Relaxed structures from a DFT study of Ti(OMe)4 adsorbed on Si(111), with one H on each top Si atom

They can include metastable forms and reference structures, such as a clean host or a free molecule. Learned potentials proposed many of the starting structures, and made any amorphous part.

A slab (C4H30O4Si54Ti), relaxed in r2SCAN+rVV10 with the first 27 atoms held:
93
Lattice="11.531 0 0 -5.7655 9.9862 0 0 0 34" pbc="T T F"
H 1.922 1.11 5
H 5.766 1.11 5
H 9.609 1.11 5
H 0 4.438 5
H 3.844 4.438 5
H 7.687 4.438 5
H -1.922 7.767 5
H 1.922 7.767 5
H 5.766 7.767 5
Si 1.922 1.11 6.496
Si 5.766 1.11 6.496
Si 9.609 1.11 6.496
Si 0 4.438 6.496
Si 3.844 4.438 6.496
Si 7.687 4.438 6.496
Si -1.922 7.767 6.496
Si 1.922 7.767 6.496
Si 5.766 7.767 6.496
Si 0 0 7.28
Si 3.844 0 7.28
Si 7.687 0 7.28
Si -1.922 3.329 7.28
Si 1.922 3.329 7.28
Si 5.766 3.329 7.28
Si -3.844 6.657 7.28
Si 0 6.657 7.28
Si 3.844 6.657 7.28
Si 7.688 -0.001 9.631
Si 11.53 0 9.631
Si -1.921 3.328 9.631
Si 1.919 3.328 9.626
Si 5.768 3.332 9.628
Si -0.001 6.657 9.629
Si 3.845 6.66 9.631
Si 7.686 6.656 9.63
Si -1.92 9.983 9.626
Si 0.001 2.218 10.422
Si 3.844 2.219 10.396
Si 7.687 2.219 10.417
Si -1.922 5.547 10.416
Si 1.923 5.546 10.409
Si 5.765 5.549 10.424
Si -3.842 8.875 10.411
Si 0.002 8.876 10.419
Si 3.843 8.877 10.425
Si 3.841 2.216 12.737
Si 0.004 2.216 12.777
Si 7.688 2.219 12.769
Si -1.923 5.548 12.768
Si 1.922 5.547 12.757
Si 5.763 5.553 12.781
Si -3.841 8.876 12.76
Si 0.002 8.873 12.773
Si 3.843 8.879 12.78
Si 1.933 1.105 13.524
Si 5.757 1.114 13.515
Si 9.61 1.113 13.539
Si 0.003 4.441 13.526
Si 3.839 4.426 13.516
Si 7.688 4.437 13.532
Si -1.923 7.767 13.531
Si 1.924 7.759 13.534
Si 5.771 7.777 13.535
H 1.978 1.097 15.014
H 5.718 1.137 15.009
H 9.61 1.125 15.032
H 3.819 4.385 15.011
H 7.696 4.431 15.03
H 0.009 4.46 15.023
H 1.923 7.725 15.027
H -1.927 7.767 15.027
H 5.794 7.802 15.027
H -0.107 2.261 16.307
H 7.655 0.882 16.523
H 5.596 5.768 16.459
H 3.916 6.326 16.614
H 1.092 9.292 16.676
O 0.151 0.336 16.997
O 3.118 9.283 16.98
C 4.869 6.215 17.145
C 1.881 9.93 17.088
C 0.296 1.723 17.172
H 1.357 1.975 17.267
O 5.345 7.455 17.6
Ti 4.743 9.149 17.746
H 4.723 5.533 17.989
H 7.41 0.165 18.134
H -0.225 2.073 18.072
O 4.551 9.618 19.471
H 5.139 8.187 20.841
C 4.724 9.199 20.797
H 3.762 9.206 21.319
H 5.405 9.879 21.317

A slab (C4H30O4Si54Ti), relaxed in r2SCAN+rVV10 with the first 27 atoms held:
93
Lattice="11.531 0 0 -5.7655 9.9862 0 0 0 34" pbc="T T F"
H 1.922 1.11 5
H 5.766 1.11 5
H 9.609 1.11 5
H 0 4.438 5
H 3.844 4.438 5
H 7.687 4.438 5
H -1.922 7.767 5
H 1.922 7.767 5
H 5.766 7.767 5
Si 1.922 1.11 6.496
Si 5.766 1.11 6.496
Si 9.609 1.11 6.496
Si 0 4.438 6.496
Si 3.844 4.438 6.496
Si 7.687 4.438 6.496
Si -1.922 7.767 6.496
Si 1.922 7.767 6.496
Si 5.766 7.767 6.496
Si 0 0 7.28
Si 3.844 0 7.28
Si 7.687 0 7.28
Si -1.922 3.329 7.28
Si 1.922 3.329 7.28
Si 5.766 3.329 7.28
Si -3.844 6.657 7.28
Si 0 6.657 7.28
Si 3.844 6.657 7.28
Si 0 0 9.628
Si 3.843 0.002 9.629
Si 7.685 0.003 9.628
Si 1.923 3.33 9.629
Si 5.766 3.329 9.633
Si 9.606 3.328 9.631
Si -3.843 6.657 9.628
Si 0.001 6.656 9.628
Si 3.845 6.655 9.629
Si 0 2.22 10.412
Si 3.843 2.22 10.421
Si 7.686 2.219 10.429
Si -1.921 5.548 10.415
Si 1.923 5.548 10.419
Si 5.769 5.549 10.42
Si -3.843 8.875 10.412
Si 0 8.876 10.409
Si 3.841 8.876 10.405
Si -0.001 2.22 12.762
Si 3.842 2.222 12.775
Si 7.684 2.219 12.787
Si -1.922 5.547 12.766
Si 1.926 5.548 12.772
Si 5.77 5.553 12.773
Si -3.847 8.873 12.762
Si 0.001 8.877 12.757
Si 3.841 8.874 12.751
Si 1.918 1.104 13.522
Si 5.758 1.102 13.535
Si 9.614 1.102 13.522
Si 0.001 4.438 13.527
Si 3.852 4.444 13.533
Si 7.69 4.442 13.538
Si -1.919 7.769 13.521
Si 1.922 7.77 13.526
Si 5.758 7.773 13.525
H 1.899 1.082 15.018
H 5.73 1.077 15.028
H 9.645 1.077 15.017
H -0.007 4.434 15.025
H 3.865 4.468 15.025
H 7.699 4.454 15.031
H -1.907 7.779 15.018
H 1.926 7.779 15.022
H 5.73 7.799 15.016
H -3.728 6.559 16.306
H 8.348 2.594 16.5
H 2.116 3.435 16.456
H 3.375 2.206 16.706
H 7.361 1.149 16.785
O 6.379 2.936 16.985
O 5.971 5.896 16.984
C 7.547 2.175 17.118
C 2.831 3.031 17.181
C 7.125 6.679 17.158
H 6.848 7.736 17.226
O 3.708 4.045 17.598
Ti 5.487 4.311 17.737
H 2.274 2.64 18.038
H 7.665 6.405 18.072
H 7.882 2.151 18.161
O 5.983 4.372 19.465
H 4.408 4.253 20.797
C 5.5 4.318 20.78
H 5.912 3.444 21.294
H 5.806 5.216 21.325

A slab (C4H30O4Si54Ti), relaxed in r2SCAN+rVV10 with the first 27 atoms held:
93
Lattice="11.531 0 0 -5.7655 9.9862 0 0 0 34" pbc="T T F"
H 1.922 1.11 5
H 5.766 1.11 5
H 9.609 1.11 5
H 0 4.438 5
H 3.844 4.438 5
H 7.687 4.438 5
H -1.922 7.767 5
H 1.922 7.767 5
H 5.766 7.767 5
Si 1.922 1.11 6.496
Si 5.766 1.11 6.496
Si 9.609 1.11 6.496
Si 0 4.438 6.496
Si 3.844 4.438 6.496
Si 7.687 4.438 6.496
Si -1.922 7.767 6.496
Si 1.922 7.767 6.496
Si 5.766 7.767 6.496
Si 0 0 7.28
Si 3.844 0 7.28
Si 7.687 0 7.28
Si -1.922 3.329 7.28
Si 1.922 3.329 7.28
Si 5.766 3.329 7.28
Si -3.844 6.657 7.28
Si 0 6.657 7.28
Si 3.844 6.657 7.28
Si 0.001 -0.001 9.629
Si 3.844 0.003 9.631
Si 1.927 3.329 9.627
Si 5.766 3.327 9.632
Si 9.607 3.329 9.63
Si -3.843 6.657 9.63
Si -0.005 6.657 9.628
Si 3.844 6.657 9.628
Si 1.924 9.985 9.628
Si 0.003 2.221 10.405
Si 3.846 2.22 10.429
Si 7.688 2.215 10.418
Si -1.923 5.547 10.425
Si 1.919 5.549 10.406
Si 5.766 5.548 10.414
Si -3.842 8.876 10.415
Si 0.001 8.876 10.411
Si 3.845 8.875 10.416
Si 0.004 2.222 12.751
Si 3.847 2.224 12.788
Si 7.691 2.209 12.77
Si -1.927 5.544 12.781
Si 1.92 5.549 12.752
Si 5.763 5.545 12.764
Si -3.843 8.876 12.767
Si 0.003 8.879 12.76
Si 3.848 8.877 12.769
Si 1.918 1.109 13.526
Si 5.77 1.105 13.538
Si 9.623 1.112 13.524
Si 0.004 4.436 13.525
Si 7.678 4.424 13.525
Si 3.838 4.451 13.531
Si -1.917 7.771 13.526
Si 1.923 7.764 13.52
Si 5.769 7.763 13.528
H 1.887 1.1 15.022
H 5.783 1.085 15.031
H 9.663 1.128 15.013
H 0.018 4.427 15.022
H 7.656 4.398 15.017
H 3.827 4.503 15.02
H 1.918 7.747 15.017
H -1.902 7.797 15.023
H 5.767 7.764 15.026
H 3.933 1.76 16.381
H -3.716 6.526 16.441
H 1.822 9.942 16.365
H -2.227 5.567 16.583
O 7.869 1.915 16.927
H 3.185 3.269 16.936
O 5.237 3.277 16.876
C 4.031 2.591 17.089
C -3.112 5.919 17.124
H 9.106 0.301 17.215
C 8.039 0.544 17.172
O 7.673 4.847 17.615
Ti 6.874 3.241 17.661
H -2.785 6.554 17.954
H 7.575 0.25 18.12
H 3.978 2.189 18.107
O 6.589 2.757 19.368
C 6.722 3.23 20.682
H 7.162 4.233 20.697
H 5.74 3.271 21.163
H 7.363 2.557 21.257

A slab (C4H30O4Si54Ti), relaxed in r2SCAN+rVV10 with the first 27 atoms held:
93
Lattice="11.531 0 0 -5.7655 9.9862 0 0 0 34" pbc="T T F"
H 1.922 1.11 5
H 5.766 1.11 5
H 9.609 1.11 5
H 0 4.438 5
H 3.844 4.438 5
H 7.687 4.438 5
H -1.922 7.767 5
H 1.922 7.767 5
H 5.766 7.767 5
Si 1.922 1.11 6.496
Si 5.766 1.11 6.496
Si 9.609 1.11 6.496
Si 0 4.438 6.496
Si 3.844 4.438 6.496
Si 7.687 4.438 6.496
Si -1.922 7.767 6.496
Si 1.922 7.767 6.496
Si 5.766 7.767 6.496
Si 0 0 7.28
Si 3.844 0 7.28
Si 7.687 0 7.28
Si -1.922 3.329 7.28
Si 1.922 3.329 7.28
Si 5.766 3.329 7.28
Si -3.844 6.657 7.28
Si 0 6.657 7.28
Si 3.844 6.657 7.28
Si 0.002 0.003 9.63
Si 3.842 0.003 9.626
Si 7.688 0.001 9.628
Si -1.919 3.325 9.632
Si 1.923 3.33 9.633
Si 5.766 3.328 9.63
Si -3.843 6.654 9.626
Si 0.002 6.654 9.627
Si 3.844 6.657 9.63
Si 0.004 2.219 10.429
Si 3.845 2.22 10.422
Si 7.688 2.219 10.421
Si -1.92 5.545 10.412
Si 1.924 5.549 10.423
Si 5.767 5.547 10.416
Si -3.842 8.873 10.407
Si -0.002 8.875 10.399
Si 3.846 8.878 10.414
Si -0.006 8.878 12.741
Si 0.011 2.218 12.788
Si 3.847 2.217 12.775
Si 7.684 2.217 12.775
Si -1.918 5.545 12.761
Si 5.766 5.546 12.767
Si 1.927 5.552 12.779
Si -3.84 8.873 12.753
Si 3.847 8.88 12.766
Si 1.935 1.095 13.535
Si 5.764 1.097 13.528
Si 9.611 1.111 13.533
Si 0.004 4.443 13.537
Si 3.848 4.436 13.536
Si 7.691 4.44 13.528
Si -1.919 7.765 13.518
Si 1.915 7.782 13.513
Si 5.771 7.767 13.523
H 1.963 1.051 15.025
H 5.751 1.051 15.018
H 9.598 1.098 15.031
H 3.87 4.444 15.029
H -0.01 4.468 15.031
H 7.699 4.453 15.024
H -1.912 7.771 15.014
H 1.885 7.829 15.007
H 5.782 7.774 15.02
H 0.275 1.797 16.42
H 3.817 6.729 16.385
H 6.878 2.356 16.52
H 2.179 6.074 16.585
O 1.93 2.92 16.87
O 4.902 2.591 17.013
C 3.109 6.315 17.111
C 0.635 2.481 17.195
H -0.054 3.33 17.248
C 6.26 2.722 17.348
H 6.528 3.77 17.532
O 3.654 5.175 17.72
Ti 3.438 3.388 17.751
H 2.899 7.079 17.866
H 0.626 1.957 18.156
H 6.5 2.134 18.241
O 3.303 2.935 19.488
H 3.495 4.586 20.713
C 3.348 3.502 20.769
H 4.17 3.065 21.344
H 2.412 3.301 21.299

A slab (C4H30O4Si54Ti), relaxed in r2SCAN+rVV10 with the first 27 atoms held:
93
Lattice="11.531 0 0 -5.7655 9.9862 0 0 0 34" pbc="T T F"
H 1.922 1.11 5
H 5.766 1.11 5
H 9.609 1.11 5
H 0 4.438 5
H 3.844 4.438 5
H 7.687 4.438 5
H -1.922 7.767 5
H 1.922 7.767 5
H 5.766 7.767 5
Si 1.922 1.11 6.496
Si 5.766 1.11 6.496
Si 9.609 1.11 6.496
Si 0 4.438 6.496
Si 3.844 4.438 6.496
Si 7.687 4.438 6.496
Si -1.922 7.767 6.496
Si 1.922 7.767 6.496
Si 5.766 7.767 6.496
Si 0 0 7.28
Si 3.844 0 7.28
Si 7.687 0 7.28
Si -1.922 3.329 7.28
Si 1.922 3.329 7.28
Si 5.766 3.329 7.28
Si -3.844 6.657 7.28
Si 0 6.657 7.28
Si 3.844 6.657 7.28
Si 3.846 0.007 9.621
Si -1.921 3.331 9.625
Si 1.925 3.334 9.63
Si 5.763 3.333 9.629
Si 0.003 6.652 9.629
Si 3.845 6.659 9.639
Si 7.687 6.65 9.627
Si 1.93 9.981 9.631
Si 5.76 9.982 9.63
Si 0.003 2.22 10.401
Si 3.844 2.226 10.423
Si 7.687 2.22 10.4
Si -1.92 5.546 10.42
Si 1.926 5.547 10.434
Si 5.765 5.545 10.432
Si -3.838 8.874 10.383
Si -0.001 8.875 10.392
Si 3.847 8.874 10.453
Si 0.004 2.221 12.745
Si 7.685 2.224 12.744
Si -3.846 8.859 12.716
Si 0.006 8.864 12.73
Si 3.841 2.224 12.782
Si -1.922 5.545 12.774
Si 1.921 5.548 12.798
Si 5.767 5.545 12.795
Si 3.848 8.871 12.824
Si 1.912 1.078 13.489
Si 5.776 1.089 13.494
Si 9.61 1.131 13.508
Si -0.001 4.43 13.536
Si 7.69 4.43 13.538
Si -1.921 7.775 13.504
Si 3.844 4.449 13.591
Si 1.906 7.768 13.559
Si 5.791 7.764 13.557
H 3.897 6.543 14.72
H 1.863 1.019 14.984
H 5.822 1.054 14.992
H 9.607 1.229 14.998
H -0.006 4.408 15.034
H 7.697 4.409 15.034
H -1.927 7.799 15.002
H 1.759 7.829 15.046
H 5.97 7.832 15.04
O 3.873 4.312 15.289
H 3.964 2.248 15.549
C 3.634 3.137 16.082
H 2.571 3.072 16.314
Ti 3.881 6.142 16.436
H 4.811 9.633 16.53
H 3.038 9.665 16.624
O 3.911 7.84 16.945
H 4.214 3.247 16.997
O 2.286 5.568 17.105
C 3.942 9.227 17.058
O 5.423 5.499 17.169
H 0.331 6.165 17.268
H 7.412 5.905 17.443
C 1.26 6.169 17.849
C 6.45 6.052 17.947
H 6.301 7.127 18.102
H 1.505 7.207 18.103
H 4.003 9.516 18.112
H 1.09 5.613 18.777
H 6.494 5.561 18.924

The free adsorbate (C4H12O4Ti), relaxed in r2SCAN+rVV10:
21
C4H12O4Ti
Ti 0.325 -0.038 -0.192
C -2.551 0.656 -0.888
O -1.229 0.229 -1.06
H -2.739 0.942 0.152
H -2.754 1.518 -1.531
H -3.242 -0.147 -1.16
C 0.148 -0.128 2.862
O 0.02 0.327 1.544
H 0.853 0.503 3.41
H 0.508 -1.161 2.89
H -0.822 -0.082 3.367
C 0.5 -2.978 -0.928
O 0.879 -1.739 -0.395
H 1.265 -3.332 -1.625
H -0.453 -2.906 -1.462
H 0.396 -3.716 -0.126
C 1.781 2.46 -0.975
O 1.603 1.078 -0.832
H 2.798 2.662 -1.324
H 1.636 2.98 -0.02
H 1.078 2.874 -1.706
